Relaxed structures from a DFT study of gaseous W(SiMe3)F5; name: pentafluoro(trimethylsilyl)tungsten

They can include metastable forms and fragments. An ion may have rearranged or come apart. Learned potentials proposed many of the starting structures.

The neutral form of W(SiMe3)F5 (3 C, 5 F, 9 H, 1 Si and 1 W atoms, singlet), relaxed in ωB97X-D3(BJ):
19
pbc="F F F"
W 1.222 1.675 0.332
C -1.269 0.017 -1.612
Si -0.289 -0.373 -0.076
C -1.37 -0.505 1.437
C 0.843 -1.831 -0.29
H -0.602 0.182 -2.471
H -1.887 0.917 -1.475
H -1.937 -0.828 -1.848
H -0.763 -0.642 2.343
H -1.989 0.395 1.567
H -2.044 -1.373 1.335
H 0.241 -2.735 -0.478
H 1.519 -1.684 -1.144
H 1.445 -2 0.615
F 0.221 2.849 -0.69
F 1.737 1.024 -1.353
F 1.659 0.457 1.695
F 3.053 2.004 0.441
F 0.208 2.451 1.672

The cation of W(SiMe3)F5 (3 C, 5 F, 9 H, 1 Si and 1 W atoms, charge +1, doublet), relaxed in ωB97X-D3(BJ):
19
pbc="F F F"
W -0.01 2.077 1.879
C -0.781 -0.221 -2.306
Si -0.011 -0.54 -0.67
C -1.037 -1.477 0.54
C 1.788 -0.918 -0.666
H -0.195 0.498 -2.897
H -1.812 0.151 -2.208
H -0.82 -1.166 -2.874
H -0.567 -1.535 1.534
H -2.05 -1.056 0.635
H -1.15 -2.513 0.177
H 1.944 -1.911 -1.12
H 2.358 -0.19 -1.264
H 2.201 -0.952 0.353
F -1.778 1.729 1.922
F -0.043 1.106 0.055
F 0.998 0.64 2.39
F 0.993 3.316 1.042
F -0.028 2.962 3.477

The anion of W(SiMe3)F5 (3 C, 5 F, 9 H, 1 Si and 1 W atoms, charge -1, doublet), relaxed in ωB97X-D3(BJ):
19
pbc="F F F"
W 1.351 1.689 0.232
C -1.475 -0.025 -1.506
Si -0.251 -0.269 -0.078
C -1.276 -0.549 1.484
C 0.691 -1.869 -0.427
H -0.936 0.106 -2.459
H -2.082 0.881 -1.343
H -2.157 -0.888 -1.608
H -0.607 -0.721 2.342
H -1.882 0.343 1.708
H -1.95 -1.418 1.381
H 0.009 -2.734 -0.514
H 1.266 -1.78 -1.363
H 1.407 -2.066 0.386
F 0.604 2.598 -1.216
F 2.6 0.979 -1.049
F 1.806 0.433 1.598
F 2.807 2.642 1.124
F 0.075 2.649 1.307

The neutral form of W(SiMe3)F4 (3 C, 4 F, 9 H, 1 Si and 1 W atoms, doublet), relaxed in ωB97X-D3(BJ):
18
pbc="F F F"
W 0.265 0.482 2.104
C 1.391 0.67 -1.33
Si -0.009 -0.062 -0.342
C -1.663 0.688 -0.782
C -0.031 -1.927 -0.408
H 2.36 0.267 -0.998
H 1.425 1.764 -1.214
H 1.268 0.437 -2.401
H -1.647 1.783 -0.672
H -2.458 0.286 -0.136
H -1.913 0.452 -1.83
H -0.831 -2.329 0.232
H 0.927 -2.35 -0.07
H -0.208 -2.265 -1.443
F -1.28 -0.568 2.481
F 1.335 -0.885 2.689
F 1.811 1.555 1.829
F -0.742 2.002 2.293

The cation of W(SiMe3)F4 (3 C, 4 F, 9 H, 1 Si and 1 W atoms, charge +1, singlet), relaxed in ωB97X-D3(BJ):
18
pbc="F F F"
W 0.244 0.489 2.103
C 1.415 0.65 -1.326
Si -0.028 -0.109 -0.47
C -1.657 0.737 -0.711
C -0.034 -1.954 -0.39
H 2.372 0.238 -0.974
H 1.436 1.745 -1.225
H 1.325 0.411 -2.4
H -1.597 1.824 -0.549
H -2.456 0.314 -0.085
H -1.943 0.583 -1.767
H -0.888 -2.354 0.173
H 0.902 -2.359 0.026
H -0.108 -2.322 -1.429
F -1.183 -0.634 2.202
F 1.353 -0.712 2.863
F 1.625 1.514 1.52
F -0.777 1.939 2.44

The anion of W(SiMe3)F4 (3 C, 4 F, 9 H, 1 Si and 1 W atoms, charge -1, triplet), relaxed in ωB97X-D3(BJ):
18
pbc="F F F"
W 0.43 0.58 2.144
C 1.285 0.604 -1.378
Si -0.031 -0.045 -0.183
C -1.696 0.635 -0.771
C -0.096 -1.924 -0.398
H 2.278 0.212 -1.102
H 1.341 1.703 -1.324
H 1.068 0.312 -2.421
H -1.705 1.734 -0.697
H -2.507 0.253 -0.13
H -1.908 0.347 -1.817
H -0.881 -2.351 0.248
H 0.863 -2.374 -0.092
H -0.305 -2.21 -1.444
F 1.404 -1.034 2.606
F 2.123 1.476 1.837
F -0.466 2.3 2.079
F -1.196 -0.217 2.844
